Relaxed structures: Pnma SrNbO3(010) on Fm-3m Co2MnGe(100)

1 cell of SrNbO3(010) on 2 of Co2MnGe(100), with [001] along [001]; the film is strained by −0.1% and −0.3% in the plane and +0.2% along its normal. The learned potential PET-MAD placed the film on the substrate, for up to three pairs of terminations. DFT then relaxed up to 6 Å on each side of the interface, with the rest of the substrate held and the rest of the film rigid, and the same atoms of each slab alone.

The strained slab of Pnma SrNbO3(010) alone (6 Nb, 18 O and 6 Sr atoms), relaxed in r2SCAN+rVV10:
30
Lattice="4.0087 4.0087 0 -4.0087 4.0087 0 0 0 24" pbc="T T F"
O -0.009 4.029 6.947
O 1.994 2.022 6.951
O -0.009 0.021 7.085
O -2.018 2.022 7.082
Nb -2.004 4.04 7.055
Nb 1.98 4.016 7.055
Sr -0.022 2.027 8.832
Sr -0.014 6.043 8.833
O 1.91 3.918 8.985
O -1.901 4.104 8.984
O 0.001 0.232 10.871
O 1.779 6.018 10.878
Nb -2.007 4.007 10.995
Nb 2.013 4.017 10.996
O 0.001 3.8 11.121
O -1.789 6.018 11.115
Sr 0.066 1.954 12.965
O -2.176 3.895 13.019
O 2.133 4.178 13.019
Sr 0.055 5.948 12.965
O -0.005 3.798 14.844
O -1.782 6.026 14.852
Nb -2.021 4.022 15.04
Nb 2 4.032 15.042
O -0.005 0.243 15.192
O 1.772 6.027 15.184
Sr -0.046 2.177 16.885
Sr -0.164 6.059 16.884
O 1.861 3.765 17.028
O -1.753 4.148 17.028
